Relaxed point defects in C4N4S3 (Pbcn)

Each is one defect in a periodic cell, named by the atoms that it adds and removes. Nearby atoms may have rearranged, and its site needn't be the most stable one. Unless it was free, the lattice is the bulk crystal's, which may come from another functional.

One interstitial C atom (C49N48S36, charge -2), loosely relaxed in r2SCAN+rVV10:
133
Lattice="0 0 10.7607 11.3234 0 0 0 16.7025 0" pbc="T T T"
S 1.131 2.719 0.368
S 8.382 2.649 0.923
S 4.589 2.654 0.993
N 0.861 7.585 1.022
S 4.74 11.017 1.019
S 8.53 11.042 1.015
S 0.963 11.073 1.028
N 8.507 15.817 1.021
N 0.734 4.067 1.074
N 4.633 7.505 1.089
N 8.384 7.548 1.084
N 4.751 15.846 1.106
N 0.961 15.824 1.166
C 0.742 0.25 1.392
N 8.055 4.114 1.406
C 4.425 0.173 1.543
C 8.229 0.157 1.46
N 4.365 4.137 1.486
C 4.952 8.535 1.531
C 1.192 8.589 1.51
C 8.728 8.564 1.534
N 4.997 12.495 1.519
N 8.779 12.525 1.503
N 1.233 12.553 1.517
C 0.548 1.614 1.581
C 7.903 1.421 2.013
C 4.077 1.437 2.086
C 1.543 9.842 2.073
C 5.309 9.792 2.075
C 9.095 9.821 2.078
S 7.557 4.928 2.641
C 11.305 2.245 2.693
S 11.299 4.054 2.704
S 3.793 4.939 2.702
S 5.622 13.297 2.706
S 9.406 13.338 2.684
S 1.84 13.359 2.712
C 3.43 1.441 3.329
C 7.295 1.42 3.278
C 2.226 9.84 3.293
C 5.997 9.791 3.298
C 9.776 9.824 3.299
C 6.926 0.165 3.822
C 10.759 1.596 3.803
C 6.362 8.532 3.834
C 2.606 8.585 3.83
C 3.081 0.18 3.877
N 3.254 4.137 3.926
N 7.03 4.13 3.882
C 10.14 8.572 3.856
N 2.493 12.55 3.882
N 6.262 12.497 3.886
N 10.021 12.537 3.875
C 10.568 0.231 3.979
N 10.345 15.803 4.197
N 6.691 7.503 4.269
N 2.958 7.569 4.276
N 10.48 7.569 4.339
S 10.344 11.061 4.347
N 2.787 15.847 4.32
N 6.58 15.846 4.263
S 6.863 2.645 4.398
S 2.934 2.671 4.411
N 10.57 4.034 4.367
S 6.572 11.016 4.356
S 2.777 11.068 4.359
S 10.229 2.671 5.065
S 0.942 5.724 6.351
S 4.806 5.682 6.37
S 4.672 13.983 6.36
S 8.427 13.994 6.425
S 0.837 14.05 6.364
N 4.831 0.8 6.47
N 1.059 0.869 6.538
S 8.5 5.734 6.467
N 4.674 9.2 6.471
N 8.427 9.227 6.493
N 0.859 9.255 6.454
N 8.403 0.822 6.587
N 5.118 4.204 6.84
N 1.335 4.261 6.804
C 1.175 8.216 6.875
C 4.991 8.168 6.908
N 4.392 12.512 6.868
N 8.17 12.504 6.885
N 0.559 12.57 6.857
C 0.705 16.532 6.933
C 4.497 16.468 6.888
N 8.635 4.267 7.041
C 8.752 8.209 6.957
C 8.155 16.46 6.984
C 5.343 6.905 7.449
C 1.539 6.952 7.402
C 4.122 15.209 7.42
C 9.098 6.953 7.513
C 7.841 15.184 7.508
C 0.32 15.274 7.451
S 2.015 3.464 7.961
S 5.681 3.403 8.054
S 3.757 11.722 8.055
S 7.546 11.686 8.065
S 11.289 11.773 8.062
S 9.355 3.462 8.175
C 2.234 6.959 8.618
C 3.44 15.211 8.645
C 5.996 6.903 8.689
C 9.799 6.951 8.728
C 7.152 15.171 8.727
C 10.969 15.271 8.684
N 2.723 4.277 9.1
C 2.575 8.219 9.173
C 6.349 8.161 9.237
N 3.137 12.521 9.245
C 3.104 16.478 9.174
C 10.587 16.528 9.21
N 6.236 4.199 9.275
N 10.043 4.263 9.323
C 10.153 8.218 9.254
N 6.903 12.466 9.259
N 10.702 12.571 9.271
C 6.768 16.429 9.258
N 2.811 0.826 9.578
N 10.236 0.861 9.614
N 2.898 9.238 9.634
N 6.424 0.759 9.67
S 2.828 5.746 9.671
N 6.665 9.192 9.679
N 10.461 9.26 9.675
S 2.849 14.006 9.715
S 6.522 5.674 9.763
S 10.403 5.731 9.779
S 6.603 13.932 9.773
S 10.452 14.051 9.771

One interstitial C atom (C49N48S36, charge -4, atomic moments summing to 1.2 μB), loosely relaxed in r2SCAN+rVV10:
133
Lattice="0 0 10.7607 11.3234 0 0 0 16.7025 0" pbc="T T T"
S 9.026 2.682 0.715
N 0.184 3.862 0.894
N 4.411 7.502 1.026
N 0.965 7.552 1.005
S 1.081 11.047 1.039
N 1.137 15.764 0.991
N 8.526 15.838 0.952
S 4.769 2.638 1.053
S 4.576 11.047 1.057
S 8.373 11.228 1.113
N 4.808 15.831 1.06
S 1.326 2.647 1.158
N 8.368 4.09 1.247
N 7.846 7.81 1.341
N 5.39 12.417 1.322
C 0.822 0.086 1.464
C 4.537 0.154 1.54
N 4.426 4.11 1.503
C 4.775 8.505 1.497
C 1.22 8.564 1.521
N 1.301 12.534 1.526
N 8.79 12.692 1.526
C 8.089 0.017 1.6
C 8.404 8.772 1.685
C 0.536 1.339 2.016
C 5.148 9.747 2.05
C 4.203 1.41 2.104
C 1.558 9.802 2.122
C 8.961 9.991 2.137
C 7.678 1.182 2.214
S 11.298 4.905 2.261
S 7.662 4.659 2.494
S 5.582 13.282 2.649
S 3.808 4.89 2.708
S 2.013 13.289 2.724
S 9.486 13.476 2.681
C 11.177 1.41 3.247
C 3.534 1.397 3.336
C 5.792 9.747 3.292
C 9.764 9.955 3.281
N 10.451 4.134 3.403
C 2.19 9.756 3.369
C 7.172 1.158 3.474
N 6.909 3.897 3.618
C 10.747 0.202 3.842
C 10.157 8.68 3.76
N 10.142 12.649 3.833
C 3.193 0.133 3.874
C 2.51 8.484 3.898
C 6.142 8.491 3.853
N 6.209 12.477 3.88
N 3.325 4.086 3.953
N 2.27 12.448 4.034
N 10.53 7.641 4.132
C 6.88 16.637 4.123
S 10.671 2.744 4.189
N 2.815 7.452 4.346
N 6.444 7.468 4.32
S 10.415 11.164 4.302
N 2.903 15.804 4.33
N 10.396 15.914 4.35
S 6.667 2.537 4.431
S 2.973 2.616 4.4
S 2.782 10.988 4.415
S 6.304 10.979 4.378
N 6.608 15.588 4.556
N 8.433 9.342 6.14
S 0.975 14.052 6.345
N 1.172 0.852 6.447
S 0.832 5.611 6.382
S 4.768 5.624 6.435
S 4.741 13.92 6.417
S 8.587 14.013 6.446
N 4.884 0.762 6.535
N 4.512 9.13 6.542
N 0.706 9.161 6.487
N 8.718 0.814 6.574
S 8.65 5.723 6.654
C 8.72 8.36 6.706
N 1.268 4.161 6.824
N 5.045 4.155 6.934
C 0.993 8.113 6.905
N 4.424 12.454 6.918
N 8.273 12.527 6.886
N 0.704 12.58 6.855
C 4.569 16.42 6.938
C 0.828 16.531 6.884
C 4.873 8.106 6.965
C 8.383 16.485 6.998
C 1.351 6.851 7.444
C 0.458 15.276 7.428
C 5.262 6.86 7.512
C 9.028 7.234 7.473
C 4.202 15.159 7.474
C 8.011 15.221 7.521
N 8.681 4.454 7.612
S 1.911 3.379 8.007
S 7.596 11.726 8.042
S 0.067 11.8 8.05
S 3.782 11.681 8.109
S 5.634 3.391 8.167
S 9.498 3.321 8.351
C 2.04 6.87 8.666
C 3.523 15.183 8.701
C 7.3 15.213 8.725
C 11.137 15.292 8.671
C 5.913 6.891 8.759
C 9.462 7.463 8.789
N 2.538 4.192 9.178
C 2.396 8.145 9.172
C 6.257 8.175 9.249
C 9.848 8.776 9.17
N 6.946 12.517 9.215
N 10.798 12.622 9.233
C 3.206 16.47 9.207
C 6.901 16.472 9.245
C 10.837 16.558 9.223
N 3.166 12.504 9.28
N 6.1 4.228 9.396
N 10.596 3.941 9.512
N 2.948 0.848 9.556
N 6.505 0.795 9.629
N 2.724 9.195 9.554
N 6.552 9.243 9.61
N 10.202 9.792 9.621
N 10.557 0.89 9.672
S 2.632 5.666 9.731
S 10.565 14.091 9.745
S 2.94 13.986 9.779
S 6.722 13.981 9.769
S 6.42 5.692 9.869
S 9.535 6.41 10.072
C 10.445 3.578 10.731

One interstitial C atom (C49N48S36, charge +1, atomic moments summing to 0.6 μB), loosely relaxed in r2SCAN+rVV10:
133
Lattice="0 0 10.7607 11.3234 0 0 0 16.7025 0" pbc="T T T"
S 8.388 2.621 0.945
S 4.649 2.625 0.99
S 0.92 2.86 0.998
N 8.264 7.475 0.974
S 1.069 10.935 0.999
S 4.776 11.028 0.997
S 8.496 11.017 0.957
N 4.548 7.524 1.103
N 4.759 15.812 1.073
N 8.549 15.794 1.106
N 1.018 15.995 1.175
N 8.122 4.097 1.44
N 0.238 4.3 1.359
C 8.567 8.515 1.401
C 4.448 0.142 1.513
C 8.226 0.135 1.512
N 4.447 4.106 1.508
C 4.92 8.54 1.535
N 1.294 12.414 1.496
N 5.034 12.505 1.498
N 8.805 12.466 1.483
C 0.697 0.342 1.565
C 1.138 8.482 1.774
C 7.873 1.406 2.039
C 0.331 1.629 2.047
N 0.951 7.311 2.014
C 8.95 9.747 1.989
C 4.113 1.405 2.068
C 1.614 9.733 2.128
C 5.307 9.796 2.073
S 7.577 4.908 2.652
C 0.065 6.576 2.703
S 9.436 13.203 2.718
S 1.873 13.282 2.652
S 5.657 13.308 2.684
S 3.947 4.898 2.758
S 0.436 4.863 2.863
C 9.664 9.646 3.224
C 3.474 1.401 3.315
C 7.231 1.416 3.285
C 10.947 1.678 3.259
C 5.978 9.793 3.301
N 10.434 7.229 3.401
C 2.314 9.813 3.369
C 10.147 8.394 3.537
C 3.094 0.138 3.842
C 6.869 0.158 3.836
C 10.583 0.412 3.802
N 10.539 4.437 3.85
C 6.355 8.534 3.839
N 7.011 4.119 3.875
N 10.013 12.323 3.863
N 2.499 12.521 3.876
N 6.274 12.502 3.872
N 3.396 4.089 3.971
C 2.686 8.574 3.951
N 10.269 16.071 4.213
N 6.721 7.514 4.266
N 2.753 15.809 4.261
N 6.54 15.834 4.277
S 3.017 2.624 4.422
S 6.731 2.643 4.371
S 10.411 2.906 4.355
N 2.975 7.526 4.37
S 10.231 10.842 4.354
S 6.522 11.023 4.373
S 2.798 11.071 4.404
N 0.987 0.868 6.437
S 0.982 5.685 6.391
S 4.767 5.692 6.377
S 8.519 5.686 6.401
N 0.788 9.134 6.383
N 8.487 9.188 6.382
S 4.659 14.046 6.405
S 0.85 14.058 6.358
S 8.445 14.069 6.363
N 4.819 0.85 6.47
N 8.588 0.88 6.484
N 4.633 9.21 6.479
N 0.576 12.575 6.843
N 8.184 12.583 6.839
N 1.248 4.199 6.852
N 5.038 4.215 6.872
N 8.804 4.216 6.901
C 1.147 8.149 6.893
C 4.954 8.178 6.913
C 8.774 8.172 6.877
N 4.374 12.571 6.901
C 0.668 16.545 6.886
C 4.474 16.532 6.912
C 8.255 16.551 6.909
C 0.318 15.282 7.437
C 7.893 15.284 7.439
C 1.528 6.907 7.462
C 5.309 6.914 7.454
C 9.09 6.916 7.453
C 4.1 15.277 7.462
S 1.875 3.393 8.036
S 7.557 11.781 8.025
S 5.644 3.405 8.06
S 9.414 3.413 8.091
S 3.752 11.788 8.099
S 11.314 11.783 8.055
C 2.192 6.908 8.691
C 5.972 6.912 8.687
C 9.754 6.912 8.683
C 3.418 15.287 8.683
C 7.214 15.272 8.663
C 10.991 15.281 8.675
N 2.485 4.202 9.219
C 6.323 8.178 9.226
N 6.94 12.564 9.225
C 6.845 16.529 9.213
C 10.639 16.542 9.226
C 3.058 16.553 9.218
N 6.244 4.21 9.255
N 10.038 4.215 9.275
C 2.509 8.165 9.266
C 10.14 8.153 9.252
N 3.121 12.588 9.283
N 10.727 12.573 9.267
N 6.504 0.848 9.654
N 2.727 0.879 9.653
N 10.318 0.865 9.674
S 2.765 5.669 9.733
N 6.635 9.215 9.653
S 6.658 14.041 9.719
S 6.514 5.684 9.757
S 10.287 5.693 9.768
N 10.512 9.13 9.768
N 2.793 9.184 9.754
S 2.859 14.074 9.758
S 10.456 14.057 9.752

One interstitial C atom (C49N48S36, charge -1, atomic moments summing to 0.6 μB), loosely relaxed in r2SCAN+rVV10:
133
Lattice="0 0 10.7607 11.3234 0 0 0 16.7025 0" pbc="T T T"
S 1.107 2.708 0.345
S 4.609 2.643 1.002
S 8.401 2.642 0.958
N 0.86 7.577 1.033
S 4.75 11.011 1.015
S 8.536 11.045 1.005
S 0.981 11.068 1.023
N 8.514 15.817 1.045
N 0.75 4.06 1.057
N 4.636 7.499 1.089
N 8.38 7.544 1.079
N 4.749 15.831 1.107
N 0.941 15.823 1.16
C 0.727 0.25 1.388
N 8.105 4.113 1.442
C 4.43 0.16 1.544
C 8.232 0.152 1.494
N 4.354 4.124 1.49
C 4.959 8.526 1.531
C 1.188 8.584 1.516
C 8.726 8.562 1.526
N 1.244 12.547 1.514
N 5.008 12.489 1.51
N 8.802 12.525 1.495
C 0.543 1.617 1.568
C 7.893 1.416 2.041
C 4.083 1.424 2.088
C 1.542 9.838 2.08
C 5.315 9.788 2.075
C 9.093 9.821 2.069
C 11.318 2.251 2.688
S 11.313 4.074 2.7
S 3.758 4.917 2.697
S 7.575 4.908 2.671
S 1.85 13.348 2.708
S 5.638 13.286 2.695
S 9.426 13.335 2.677
C 3.428 1.426 3.326
C 7.244 1.416 3.283
C 2.22 9.835 3.302
C 5.997 9.788 3.297
C 9.769 9.825 3.292
C 6.89 0.155 3.829
C 10.775 1.609 3.807
C 6.364 8.528 3.837
C 2.599 8.578 3.839
C 3.076 0.164 3.871
N 3.22 4.12 3.922
N 6.982 4.121 3.881
C 10.133 8.571 3.851
N 2.483 12.54 3.887
N 6.275 12.49 3.878
N 10.038 12.533 3.869
C 10.589 0.242 3.98
N 10.369 15.816 4.205
N 6.698 7.502 4.273
N 2.956 7.563 4.283
N 10.47 7.565 4.328
N 2.779 15.833 4.317
N 6.56 15.832 4.271
S 6.729 2.64 4.368
S 2.917 2.651 4.409
N 10.56 4.043 4.353
S 6.555 11.012 4.361
S 2.769 11.062 4.369
S 10.319 11.056 4.354
S 10.221 2.682 5.052
S 0.969 5.751 6.332
S 4.82 5.681 6.359
S 0.861 14.037 6.377
S 4.669 13.971 6.353
S 8.418 13.995 6.423
N 1.085 0.847 6.536
N 4.837 0.794 6.459
S 8.509 5.752 6.452
N 4.667 9.197 6.468
N 8.43 9.242 6.48
N 0.865 9.271 6.455
N 8.412 0.833 6.582
N 5.112 4.205 6.842
N 1.318 4.283 6.801
C 1.183 8.233 6.877
C 4.987 8.165 6.904
C 8.759 8.226 6.945
N 4.392 12.502 6.863
N 8.159 12.509 6.893
N 0.599 12.558 6.872
C 0.717 16.519 6.935
C 4.501 16.464 6.879
N 8.652 4.293 7.036
C 8.154 16.472 6.975
C 5.342 6.902 7.445
C 1.548 6.968 7.404
C 4.129 15.202 7.413
C 9.102 6.969 7.504
C 7.839 15.195 7.501
C 0.327 15.258 7.455
S 2.012 3.491 7.948
S 5.669 3.408 8.06
S 3.758 11.711 8.051
S 7.541 11.701 8.078
S 11.307 11.761 8.065
S 9.329 3.49 8.191
C 2.235 6.973 8.626
C 3.456 15.207 8.64
C 5.995 6.901 8.684
C 9.79 6.967 8.726
C 7.162 15.185 8.726
C 10.972 15.259 8.681
N 2.689 4.295 9.104
C 2.572 8.233 9.185
C 6.347 8.162 9.231
N 3.14 12.517 9.237
C 3.135 16.478 9.174
C 10.588 16.52 9.204
N 6.227 4.202 9.281
N 10.025 4.286 9.337
C 10.148 8.234 9.252
N 6.905 12.482 9.27
N 10.693 12.558 9.259
C 6.784 16.445 9.26
N 2.864 0.831 9.58
N 10.229 0.849 9.608
N 2.895 9.251 9.649
N 6.442 0.775 9.675
S 2.827 5.757 9.679
N 6.663 9.192 9.673
N 10.457 9.274 9.675
S 2.88 14.002 9.715
S 6.517 5.677 9.767
S 10.373 5.754 9.802
S 6.622 13.95 9.782
S 10.436 14.037 9.758

One interstitial C atom (C49N48S36, charge -3, atomic moments summing to 0.6 μB), loosely relaxed in r2SCAN+rVV10:
133
Lattice="0 0 10.7607 11.3234 0 0 0 16.7025 0" pbc="T T T"
S 9.02 2.672 0.715
N 0.184 3.843 0.895
S 4.772 2.616 1.048
N 0.967 7.541 1.002
S 4.711 11.014 1.037
S 0.989 11.057 1.015
N 1.104 15.726 1.01
N 8.495 15.801 0.964
N 4.431 7.548 1.085
S 8.39 11.232 1.102
N 4.811 15.795 1.104
S 1.324 2.623 1.15
N 8.366 4.078 1.259
N 7.846 7.813 1.337
C 0.804 0.063 1.464
N 4.426 4.085 1.501
C 1.209 8.569 1.489
N 1.297 12.529 1.502
N 5.005 12.494 1.51
N 8.764 12.705 1.532
C 4.539 0.132 1.555
C 4.815 8.542 1.553
C 8.072 16.696 1.605
C 8.41 8.773 1.678
C 0.527 1.32 2.009
C 4.2 1.393 2.105
C 1.523 9.821 2.075
C 5.217 9.781 2.115
C 8.968 9.991 2.131
C 7.672 1.162 2.217
S 11.307 4.881 2.262
S 7.655 4.649 2.504
S 3.801 4.864 2.703
S 1.912 13.322 2.696
S 5.642 13.274 2.708
S 9.473 13.494 2.678
C 11.167 1.393 3.243
C 3.523 1.379 3.334
C 5.872 9.749 3.35
C 2.169 9.802 3.315
C 9.768 9.959 3.275
N 10.466 4.119 3.413
C 7.164 1.138 3.476
N 6.905 3.874 3.622
C 10.739 0.186 3.84
C 10.17 8.686 3.758
N 10.135 12.66 3.823
C 3.179 0.112 3.864
C 2.512 8.536 3.857
C 6.181 8.474 3.892
N 6.216 12.443 3.894
N 2.5 12.501 3.89
N 3.316 4.068 3.952
N 10.556 7.653 4.132
C 6.875 16.606 4.107
S 10.654 2.722 4.186
N 6.47 7.433 4.324
N 2.836 7.511 4.303
S 10.402 11.175 4.302
N 2.891 15.773 4.299
N 10.397 15.891 4.342
S 6.658 2.513 4.433
S 2.959 2.598 4.395
S 2.721 11.017 4.391
S 6.451 10.969 4.405
N 6.616 15.537 4.498
N 8.439 9.332 6.131
S 0.971 14.063 6.349
N 1.167 0.859 6.441
S 0.846 5.644 6.378
S 4.761 5.635 6.428
S 4.732 13.912 6.416
N 4.889 0.746 6.52
N 4.538 9.134 6.495
N 0.788 9.201 6.467
S 8.575 14.013 6.455
N 8.708 0.819 6.561
S 8.651 5.735 6.663
C 8.734 8.363 6.716
N 1.262 4.189 6.818
N 0.71 12.583 6.844
N 5.041 4.168 6.929
C 1.043 8.149 6.897
C 4.883 8.116 6.944
N 4.412 12.443 6.908
N 8.254 12.527 6.894
C 4.566 16.409 6.931
C 0.82 16.541 6.882
C 8.372 16.492 6.989
C 1.374 6.882 7.44
C 0.449 15.286 7.428
C 5.26 6.871 7.504
C 9.04 7.242 7.49
C 4.194 15.151 7.471
C 7.999 15.23 7.517
N 8.695 4.458 7.602
S 1.897 3.402 8.002
S 0.067 11.795 8.036
S 3.787 11.665 8.106
S 7.584 11.726 8.054
S 5.63 3.405 8.161
S 9.489 3.327 8.36
C 2.058 6.887 8.665
C 3.518 15.175 8.696
C 7.29 15.226 8.721
C 11.125 15.297 8.667
C 5.905 6.904 8.754
C 9.469 7.465 8.809
N 2.531 4.205 9.175
C 2.43 8.152 9.185
C 9.867 8.772 9.196
N 6.93 12.519 9.228
N 10.793 12.62 9.215
C 3.199 16.461 9.206
C 6.892 16.484 9.246
C 10.821 16.56 9.226
C 6.234 8.188 9.253
N 3.19 12.487 9.291
N 6.099 4.239 9.391
N 10.59 3.934 9.517
N 2.942 0.837 9.56
N 6.497 0.803 9.637
N 2.773 9.186 9.596
N 6.506 9.256 9.633
N 10.54 0.888 9.682
S 2.638 5.675 9.731
N 10.228 9.783 9.655
S 10.55 14.088 9.73
S 2.94 13.974 9.77
S 6.714 13.995 9.762
S 6.416 5.702 9.863
S 9.528 6.414 10.096
C 10.442 3.565 10.736

One interstitial N atom (C48N49S36, charge +1), loosely relaxed in r2SCAN+rVV10:
133
Lattice="0 0 10.7607 11.3234 0 0 0 16.7025 0" pbc="T T T"
S 0.994 2.269 1.008
S 4.686 2.706 1.002
S 8.455 2.717 1.008
N 0.909 3.873 0.959
N 0.744 7.647 0.993
S 4.77 11.009 1.002
S 8.553 11.004 0.995
S 1.01 11.087 1.037
N 4.637 7.49 1.093
N 8.471 7.474 1.144
N 4.799 15.879 1.099
N 8.633 15.908 1.095
N 0.913 15.634 1.161
C 4.488 0.211 1.531
C 8.282 0.227 1.53
N 4.404 4.182 1.489
N 8.182 4.195 1.498
C 4.959 8.521 1.528
C 1.135 8.614 1.51
N 5.048 12.486 1.488
N 8.818 12.488 1.467
N 1.309 12.552 1.538
N 0.424 4.831 1.594
C 8.768 8.522 1.559
C 0.575 16.63 1.66
C 4.138 1.477 2.07
C 7.918 1.485 2.078
C 1.538 9.842 2.089
C 5.317 9.784 2.07
C 9.102 9.799 2.082
C 0.279 1.209 2.195
S 3.76 4.991 2.656
S 7.517 4.987 2.673
S 1.945 13.307 2.745
S 5.673 13.28 2.678
S 9.427 13.3 2.652
S 11.024 5.096 3.005
C 3.46 1.486 3.295
C 7.251 1.477 3.309
C 2.211 9.804 3.314
C 5.989 9.782 3.299
C 9.756 9.827 3.32
C 10.944 1.258 3.414
C 3.086 0.232 3.845
C 6.89 0.21 3.842
N 3.093 4.194 3.826
C 2.533 8.521 3.828
C 6.344 8.517 3.836
N 6.925 4.172 3.864
C 10.096 8.584 3.907
N 2.544 12.487 3.928
N 6.289 12.483 3.87
N 10.042 12.531 3.862
C 10.555 0.011 3.964
N 10.676 3.926 3.963
N 2.822 7.469 4.237
N 6.667 7.483 4.265
N 2.716 15.925 4.292
N 6.561 15.88 4.269
S 2.891 2.715 4.351
S 6.689 2.698 4.381
N 10.404 7.582 4.412
S 2.787 10.998 4.401
S 6.544 11.004 4.367
S 10.301 11.062 4.378
N 10.209 15.684 4.378
S 10.48 2.508 4.524
N 4.812 0.846 6.432
N 0.918 0.881 6.402
S 0.977 5.727 6.386
S 4.792 5.696 6.377
S 8.521 5.696 6.38
S 4.685 14.025 6.359
S 8.411 14.016 6.412
S 0.912 14.072 6.398
N 8.613 0.812 6.458
N 0.86 9.241 6.487
N 4.617 9.202 6.452
N 8.33 9.227 6.464
N 1.273 4.233 6.825
N 5.096 4.216 6.846
N 8.855 4.221 6.859
C 1.184 8.209 6.917
C 4.956 8.182 6.901
C 8.666 8.197 6.888
N 8.131 12.545 6.913
N 0.63 12.597 6.88
N 4.404 12.553 6.858
C 4.499 16.519 6.878
C 8.258 16.507 6.921
C 0.657 16.559 6.893
C 5.326 6.925 7.447
C 9.055 6.943 7.43
C 4.145 15.257 7.423
C 1.547 6.943 7.45
C 0.344 15.298 7.46
C 7.88 15.256 7.475
S 1.952 3.431 7.985
S 5.715 3.421 8.04
S 3.787 11.757 8.05
S 9.474 3.45 8.069
S 0 11.793 8.061
S 7.517 11.758 8.113
C 2.237 6.936 8.666
C 5.992 6.925 8.677
C 9.736 6.969 8.65
C 3.474 15.257 8.652
C 7.213 15.272 8.706
C 10.998 15.297 8.691
N 2.602 4.226 9.155
N 6.314 4.222 9.239
C 2.588 8.194 9.224
C 6.343 8.185 9.232
C 10.072 8.242 9.183
N 3.172 12.557 9.242
N 10.697 12.592 9.246
C 3.121 16.519 9.194
C 6.876 16.54 9.248
N 10.075 4.27 9.252
N 6.917 12.573 9.3
C 10.679 16.557 9.26
N 2.802 0.848 9.631
N 10.383 9.28 9.61
N 6.571 0.869 9.697
N 10.403 0.879 9.741
S 2.832 5.696 9.691
S 6.553 5.704 9.743
S 10.317 5.764 9.719
N 2.907 9.221 9.671
N 6.673 9.205 9.687
S 2.917 14.039 9.724
S 10.424 14.065 9.74
S 6.66 14.056 9.782

One interstitial N atom (C48N49S36, charge -1), loosely relaxed in r2SCAN+rVV10:
133
Lattice="0 0 10.7607 11.3234 0 0 0 16.7025 0" pbc="T T T"
N 0.825 5.091 0.638
N 0.661 7.775 0.818
S 4.632 2.624 1.012
S 8.481 2.614 0.964
S 8.519 11.03 0.992
S 1.018 11.091 1.046
S 4.755 11.073 0.997
N 8.515 15.791 1.049
N 4.707 7.526 1.115
N 8.438 7.523 1.097
N 0.846 15.378 1.086
N 4.731 15.814 1.077
N 0.001 4.77 1.315
S 0.95 2.164 1.428
N 8.173 4.088 1.431
C 1.12 8.64 1.447
C 4.46 0.146 1.541
C 8.225 0.13 1.483
N 4.385 4.104 1.507
C 4.987 8.578 1.525
C 8.763 8.553 1.532
N 5.02 12.547 1.497
N 8.765 12.514 1.477
N 1.314 12.543 1.571
C 0.578 16.338 1.689
C 7.895 1.398 2.021
C 4.159 1.405 2.115
C 1.55 9.83 2.079
C 9.105 9.825 2.06
C 5.315 9.851 2.059
C 0.327 0.895 2.299
S 7.621 4.894 2.644
S 9.388 13.341 2.647
S 3.808 4.892 2.731
S 5.627 13.351 2.688
S 1.936 13.306 2.778
C 7.225 1.405 3.252
C 2.217 9.779 3.304
C 5.987 9.853 3.288
C 9.796 9.856 3.274
C 3.551 1.402 3.38
C 10.904 0.917 3.486
C 6.845 0.154 3.802
N 6.976 4.109 3.832
C 2.555 8.505 3.83
C 6.341 8.582 3.81
N 10.039 12.562 3.83
C 3.175 0.141 3.907
C 10.217 8.637 3.855
N 2.543 12.462 3.945
N 6.244 12.55 3.876
N 0.171 3.407 3.986
N 3.301 4.081 3.963
S 11.158 4.963 4.05
C 10.462 16.435 4.068
S 10.25 2.362 4.178
N 6.648 7.532 4.207
S 6.714 2.634 4.332
N 2.884 7.485 4.285
S 10.342 11.097 4.323
N 2.826 15.816 4.329
N 6.5 15.844 4.263
N 10.636 7.696 4.397
S 2.784 10.969 4.402
S 6.531 11.074 4.361
S 3.048 2.616 4.469
N 10.069 15.453 4.561
S 8.514 5.757 6.143
S 4.858 5.68 6.339
N 8.265 9.325 6.272
S 8.331 13.943 6.428
S 4.624 14.021 6.392
S 0.906 14.071 6.412
N 4.854 0.814 6.523
N 8.459 0.806 6.541
N 1.03 0.881 6.498
N 4.669 9.19 6.478
S 1.066 5.833 6.578
N 0.974 9.292 6.636
N 8.811 4.306 6.689
C 8.59 8.276 6.658
N 5.177 4.206 6.808
C 5.025 8.161 6.892
N 4.329 12.543 6.869
N 8.01 12.484 6.938
N 0.601 12.591 6.875
C 4.488 16.496 6.945
C 8.16 16.457 6.942
C 0.695 16.554 6.928
N 1.355 4.345 7.012
C 1.32 8.284 7.105
C 8.977 7.025 7.195
C 5.416 6.899 7.409
C 4.089 15.24 7.471
C 7.805 15.192 7.48
C 0.323 15.292 7.463
C 1.703 7.023 7.63
S 9.466 3.552 7.889
S 5.802 3.399 7.987
S 11.243 11.79 8.03
S 2.072 3.512 8.118
S 3.696 11.745 8.053
S 7.411 11.694 8.137
C 9.614 7.078 8.438
C 6.093 6.894 8.634
C 3.407 15.246 8.693
C 7.141 15.204 8.713
C 10.938 15.291 8.669
C 2.48 6.994 8.791
C 9.895 8.348 9.003
N 10.008 4.404 9.076
N 6.407 4.192 9.186
N 2.85 4.284 9.229
C 6.406 8.151 9.21
N 3.093 12.549 9.246
N 10.584 12.59 9.197
C 3.081 16.519 9.229
C 6.801 16.475 9.247
C 10.58 16.556 9.208
C 2.822 8.25 9.346
N 6.819 12.51 9.331
S 10.18 5.905 9.534
N 10.158 9.373 9.49
N 2.814 0.882 9.618
N 10.251 0.89 9.621
N 6.495 0.813 9.67
S 3.176 5.743 9.728
S 6.657 5.667 9.694
N 6.68 9.174 9.693
S 2.828 14.027 9.747
S 10.332 14.066 9.7
N 3.092 9.295 9.781
S 6.582 14.003 9.799
